Relaxed structures: HfRuI6

In HfRuI6, a fraction x of the I atoms was replaced by Br. Every composition used one cell of 8 atoms with 6 of these sites, and the atoms and the lattice relaxed.

HfRuI6 (P-31m), relaxed in vdW-DF (SIESTA):
{"group": "P-31m", "cell": {"a": 7.518, "c": 6.66}, "sites": [["Hf", "1a", 0, 0, 0], ["I", "6k", 0, 0.3076, 0.2584], ["Ru", "1b", 0, 0, 0.5]]}

HfRuI4Br2 (C2/m), relaxed in rVV10 (our DFT code):
{"group": "C2/m", "cell": {"a": 6.788, "b": 12.442, "c": 6.358, "beta": 93.91}, "sites": [["Br", "4i", 0.1928, 0.5, 0.7217], ["Hf", "2a", 0, 0, 0], ["I", "8j", 0.1816, 0.1587, 0.749], ["Ru", "2c", 0, 0, 0.5]]}

HfRuI4Br2 (C2/m), relaxed in r2SCAN+D3(BJ) (our DFT code):
{"group": "C2/m", "cell": {"a": 6.854, "b": 12.542, "c": 6.316, "beta": 94.08}, "sites": [["Br", "4i", 0.2016, 0.5, 0.7202], ["Hf", "2a", 0, 0, 0], ["I", "8j", 0.176, 0.1549, 0.7487], ["Ru", "2c", 0, 0, 0.5]]}

HfRuI2Br4 (C2/m), relaxed in rVV10 (our DFT code):
{"group": "C2/m", "cell": {"a": 6.987, "b": 11.496, "c": 6.239, "beta": 92.02}, "sites": [["Br", "8j", 0.1442, 0.1609, 0.2634], ["Hf", "2a", 0, 0, 0], ["I", "4i", 0.1651, 0.5, 0.2521], ["Ru", "2c", 0, 0, 0.5]]}

HfRuI2Br4 (C2/m), relaxed in r2SCAN+D3(BJ) (our DFT code):
{"group": "C2/m", "cell": {"a": 7.042, "b": 11.613, "c": 6.188, "beta": 92.04}, "sites": [["Br", "8j", 0.1406, 0.1563, 0.264], ["Hf", "2a", 0, 0, 0], ["I", "4i", 0.1732, 0.5, 0.2528], ["Ru", "2c", 0, 0, 0.5]]}

HfRuI2Br4 (C2/m), relaxed in LDA (VASP):
{"group": "C2/m", "cell": {"a": 6.791, "b": 11.234, "c": 6.051, "beta": 92.67}, "sites": [["Br", "8j", 0.1439, 0.1599, 0.2687], ["Hf", "2a", 0, 0, 0], ["I", "4i", 0.1649, 0.5, 0.2514], ["Ru", "2c", 0, 0, 0.5]]}

HfRuI2Br4 (C2/m), relaxed in vdW-DF (SIESTA):
{"group": "C2/m", "cell": {"a": 7.419, "b": 12.064, "c": 6.356, "beta": 91.47}, "sites": [["Br", "8j", 0.1362, 0.1535, 0.2585], ["Hf", "2a", 0, 0, 0], ["I", "4i", 0.1818, 0.5, 0.2515], ["Ru", "2c", 0, 0, 0.5]]}

HfRuIBr5 (Cm), relaxed in rVV10 (our DFT code):
{"group": "Cm", "cell": {"a": 6.798, "b": 11.435, "c": 6.187, "beta": 91.26}, "sites": [["Br", "2a", 0.1759, 0.5, 0.25], ["Br", "4b", 0.1496, 0.166, 0.2617], ["Br", "4b", 0.3482, 0.3427, 0.7379], ["Hf", "2a", 0.4962, 0.5, 0.018], ["I", "2a", 0.3338, 0, 0.7424], ["Ru", "2a", 0.4985, 0.5, 0.4905]]}

HfRuIBr5 (Cm), relaxed in r2SCAN+D3(BJ) (our DFT code):
{"group": "Cm", "cell": {"a": 6.854, "b": 11.533, "c": 6.132, "beta": 91.27}, "sites": [["Br", "2a", 0.3153, 0, 0.7486], ["Br", "4b", 0.1484, 0.153, 0.2629], ["Br", "4b", 0.3545, 0.3384, 0.7378], ["Hf", "2a", 0.0041, 0, 0.9824], ["I", "2a", 0.1737, 0.5, 0.258], ["Ru", "2a", 0.0012, 0, 0.5095]]}

HfRuBr6 (P-31m), relaxed in HSE06+D3 (VASP):
{"group": "P-31m", "cell": {"a": 6.815, "c": 6.071}, "sites": [["Br", "6k", 0, 0.3038, 0.2591], ["Hf", "1a", 0, 0, 0], ["Ru", "1b", 0, 0, 0.5]]}

HfRuBr6 (P-31m), relaxed in rVV10 (our DFT code):
{"group": "P-31m", "cell": {"a": 6.581, "c": 6.122}, "sites": [["Br", "6k", 0, 0.3227, 0.2586], ["Hf", "1a", 0, 0, 0], ["Ru", "1b", 0, 0, 0.5]]}

HfRuBr6 (P-31m), relaxed in r2SCAN+D3(BJ) (our DFT code):
{"group": "P-31m", "cell": {"a": 6.63, "c": 6.065}, "sites": [["Br", "6k", 0, 0.3146, 0.2593], ["Hf", "1a", 0, 0, 0], ["Ru", "1b", 0, 0, 0.5]]}

HfRuBr6 (P-31m), relaxed in vdW-DF (SIESTA):
{"group": "P-31m", "cell": {"a": 6.929, "c": 6.23}, "sites": [["Br", "6k", 0, 0.3074, 0.2552], ["Hf", "1a", 0, 0, 0], ["Ru", "1b", 0, 0, 0.5]]}
